Relaxed surfaces of ScNi3Zn9 (C2/m)

Miller indices refer to the conventional cell with roughly a = 5.0 Å, b = 12.2 Å, c = 6.5 Å, beta = 111.6°. A slab's termination, or an adsorbate's site, needn't be the most stable one. Unless it was free, the lattice is the bulk crystal's, which may come from another functional.

A (021) slab (6 Ni, 2 Sc and 18 Zn atoms), relaxed in RPBE with the first 12 atoms held:
26
Lattice="5.0689 0 0 0.0766 8.6932 0 0 0 22.2593" pbc="T T F"
Zn 5.028 2.951 10.339
Sc 0 0 10.401
Zn 2.573 1.878 10.37
Zn 2.573 6.815 10.432
Zn 0.118 5.742 10.463
Zn 2.652 4.413 11.797
Zn 2.649 8.668 12.279
Zn 1.306 2.181 12.574
Ni 3.84 2.181 12.574
Ni 1.344 6.527 12.574
Ni 3.878 6.527 12.574
Zn 0.038 4.386 12.87
Zn 0.094 8.526 7.533
Zn 5.104 4.073 7.902
Zn 3.831 6.292 8.075
Ni 3.852 1.877 8.346
Zn 2.526 4.035 8.259
Zn 2.574 8.511 8.27
Ni 1.206 1.885 8.392
Ni 1.268 6.339 8.355
Zn 5.116 8.654 13.444
Sc 2.583 4.425 14.56
Zn 2.579 7.361 14.695
Zn 2.638 1.459 14.827
Zn 0.059 6.193 14.811
Zn 0.051 2.614 14.927

A (021) slab (6 Ni, 2 Sc and 18 Zn atoms), relaxed in RPBE with the first 13 atoms held:
26
Lattice="5.0689 0 0 0.0766 8.6932 0 0 0 22.2593" pbc="T T F"
Zn 0.094 8.526 6.283
Zn 5.104 4.073 6.652
Zn 3.831 6.292 6.825
Zn 2.526 4.035 7.009
Zn 2.574 8.511 7.02
Ni 1.206 1.885 7.142
Ni 3.852 1.877 7.096
Ni 1.268 6.339 7.105
Zn 2.573 1.878 9.12
Zn 5.028 2.951 9.089
Sc 0 0 9.151
Zn 0.118 5.742 9.213
Zn 2.573 6.815 9.182
Zn 2.65 4.39 10.298
Zn 2.649 8.644 11.006
Ni 3.844 2.168 11.258
Ni 3.873 6.473 11.323
Zn 1.293 2.135 11.392
Ni 1.35 6.466 11.384
Zn 5.105 4.343 11.471
Zn 5.101 8.605 12.187
Sc 2.579 4.445 13.127
Zn 2.607 7.386 13.435
Zn 5.12 6.097 13.547
Zn 2.729 1.449 13.559
Zn 0.037 2.755 13.685

A (021) slab (6 Ni, 2 Sc and 18 Zn atoms), relaxed in RPBE with the first 13 atoms held:
26
Lattice="5.0689 0 0 0.0766 8.6932 0 0 0 22.2593" pbc="T T F"
Zn 0.051 2.614 6.082
Zn 2.638 1.459 6.182
Zn 0.059 6.193 6.198
Zn 2.579 7.361 6.315
Sc 2.583 4.425 6.449
Zn 5.116 8.654 7.565
Zn 0.038 4.386 8.14
Zn 1.306 2.181 8.435
Ni 3.84 2.181 8.435
Ni 1.344 6.527 8.435
Ni 3.878 6.527 8.435
Zn 2.649 8.668 8.73
Zn 2.652 4.413 9.213
Zn 0.094 5.753 10.522
Sc 0.04 0.073 10.593
Zn 2.593 1.839 10.596
Zn 5.013 3.01 10.622
Zn 2.606 6.799 10.598
Ni 1.209 1.877 12.563
Ni 3.859 1.873 12.624
Ni 1.273 6.326 12.643
Zn 2.532 4.031 12.686
Zn 2.58 8.505 12.734
Zn 3.839 6.285 12.961
Zn 0.043 4.064 13.086
Zn 0.097 8.523 13.456

A (021) slab with Cl added as an adsorbate (1 Cl, 12 Ni, 4 Sc and 36 Zn atoms), relaxed in RPBE with the first 26 atoms held:
53
Lattice="-4.9923 8.6932 0 -5.1455 -8.6932 0 0 0 22.2593" pbc="T T F"
Zn -5.052 -0.167 6.283
Zn -4.975 8.526 6.283
Zn -5.11 -4.62 6.652
Zn -5.034 4.073 6.652
Zn -6.383 -2.401 6.825
Zn -6.307 6.292 6.825
Zn -7.64 -0.182 7.02
Zn -2.571 -0.182 7.02
Zn -7.612 4.035 7.009
Zn -2.543 4.035 7.009
Ni -3.877 -2.354 7.105
Ni -8.931 1.885 7.142
Ni -6.286 1.877 7.096
Ni -3.862 1.885 7.142
Ni -1.217 1.877 7.096
Ni -3.801 6.339 7.105
Zn -5.187 -5.742 9.089
Zn -7.565 1.878 9.12
Zn -2.496 1.878 9.12
Zn -5.11 2.951 9.089
Zn -5.028 -2.951 9.213
Zn -7.641 -1.878 9.182
Zn -2.573 -1.878 9.182
Sc -5.069 0 9.151
Sc 0 0 9.151
Zn -4.951 5.742 9.213
Zn -7.598 -4.294 10.26
Zn -7.462 4.41 10.389
Zn -7.589 -0.057 11.012
Zn -2.476 -0.026 10.959
Ni -6.389 -6.496 11.268
Ni -6.362 -2.231 11.295
Ni -6.305 2.189 11.299
Zn -3.766 2.161 11.327
Ni -3.813 -2.205 11.381
Zn -8.858 2.146 11.369
Ni -6.278 6.493 11.397
Ni -3.739 6.455 11.399
Zn -5.089 -4.343 11.454
Zn -5.055 4.348 11.607
Zn -5.165 -0.117 12.2
Zn -0.069 -0.033 12.236
Sc -7.551 -4.278 13.081
Sc -2.581 -4.238 13.293
Zn -2.728 -1.14 13.361
Zn -5.132 -2.637 13.532
Zn -7.561 -1.341 13.465
Zn -7.546 1.362 13.535
Zn -2.324 1.482 13.595
Zn -4.973 2.302 13.605
Zn -4.919 6.278 13.553
Zn -5.093 -5.948 13.679
Cl -6.329 5.125 15.332

A (021) slab (12 Ni, 4 Sc and 36 Zn atoms), relaxed in RPBE with the first 26 atoms held:
52
Lattice="-4.9923 8.6932 0 -5.1455 -8.6932 0 0 0 22.2593" pbc="T T F"
Zn -5.052 -0.167 6.283
Zn -4.975 8.526 6.283
Zn -5.11 -4.62 6.652
Zn -5.034 4.073 6.652
Zn -6.383 -2.401 6.825
Zn -6.307 6.292 6.825
Zn -7.64 -0.182 7.02
Zn -2.571 -0.182 7.02
Zn -7.612 4.035 7.009
Zn -2.543 4.035 7.009
Ni -3.877 -2.354 7.105
Ni -8.931 1.885 7.142
Ni -6.286 1.877 7.096
Ni -3.862 1.885 7.142
Ni -1.217 1.877 7.096
Ni -3.801 6.339 7.105
Zn -5.187 -5.742 9.089
Zn -7.565 1.878 9.12
Zn -2.496 1.878 9.12
Zn -5.11 2.951 9.089
Zn -5.028 -2.951 9.213
Zn -7.641 -1.878 9.182
Zn -2.573 -1.878 9.182
Sc -5.069 0 9.151
Sc 0 0 9.151
Zn -4.951 5.742 9.213
Zn -7.569 -4.299 10.312
Zn -7.48 4.395 10.301
Zn -7.559 -0.049 11.018
Zn -2.497 -0.049 11.013
Ni -6.37 -6.523 11.255
Ni -6.339 -2.218 11.33
Ni -6.294 2.178 11.251
Ni -6.259 6.478 11.323
Ni -3.795 -2.231 11.392
Zn -8.843 2.136 11.409
Zn -3.775 2.137 11.395
Ni -3.719 6.47 11.386
Zn -5.106 -4.353 11.469
Zn -5.026 4.346 11.49
Zn -5.102 -0.094 12.244
Zn -5.033 8.612 12.228
Sc -2.556 -4.26 13.138
Sc -7.636 -4.253 13.15
Zn -2.539 -1.318 13.44
Zn -7.608 -1.312 13.45
Zn -5.095 -2.642 13.561
Zn -7.402 1.425 13.551
Zn -2.341 1.439 13.553
Zn -5.017 6.087 13.562
Zn -5.112 -5.913 13.691
Zn -5.028 2.741 13.686

A (021) slab with OH added as an adsorbate (1 H, 12 Ni, 1 O, 4 Sc and 36 Zn atoms), relaxed in RPBE with the first 26 atoms held:
54
Lattice="-4.9923 8.6932 0 -5.1455 -8.6932 0 0 0 22.2593" pbc="T T F"
Zn -5.052 -0.167 6.283
Zn -4.975 8.526 6.283
Zn -5.11 -4.62 6.652
Zn -5.034 4.073 6.652
Zn -6.383 -2.401 6.825
Zn -6.307 6.292 6.825
Zn -7.64 -0.182 7.02
Zn -2.571 -0.182 7.02
Zn -7.612 4.035 7.009
Zn -2.543 4.035 7.009
Ni -3.877 -2.354 7.105
Ni -8.931 1.885 7.142
Ni -6.286 1.877 7.096
Ni -3.862 1.885 7.142
Ni -1.217 1.877 7.096
Ni -3.801 6.339 7.105
Zn -5.187 -5.742 9.089
Zn -7.565 1.878 9.12
Zn -2.496 1.878 9.12
Zn -5.11 2.951 9.089
Zn -5.028 -2.951 9.213
Zn -7.641 -1.878 9.182
Zn -2.573 -1.878 9.182
Sc -5.069 0 9.151
Sc 0 0 9.151
Zn -4.951 5.742 9.213
Zn -7.524 -4.322 10.205
Zn -7.521 4.369 10.4
Zn -2.504 -0.032 10.947
Zn -7.586 -0.058 11.02
Ni -6.275 2.151 11.229
Ni -6.334 -6.514 11.299
Ni -6.262 6.483 11.332
Ni -6.335 -2.293 11.351
Ni -3.768 -2.245 11.438
Ni -3.713 6.444 11.388
Zn -3.751 2.165 11.525
Zn -5.05 4.33 11.464
Zn -5.065 -4.382 11.552
Zn -8.804 2.134 11.669
Zn -5.078 -0.133 11.975
Zn -5.014 8.583 12.151
Sc -7.653 -4.131 12.996
Sc -2.627 -4.111 13.307
Zn -2.343 -1.149 13.439
Zn -7.686 -1.269 13.475
Zn -1.98 1.479 13.519
Zn -5.141 -2.267 13.587
Zn -6.854 1.326 13.57
Zn -5.011 6.042 13.574
Zn -5.009 3.173 13.929
Zn -4.26 0.634 14.396
O -3.979 -3.731 14.757
H -3.862 -3.522 15.696
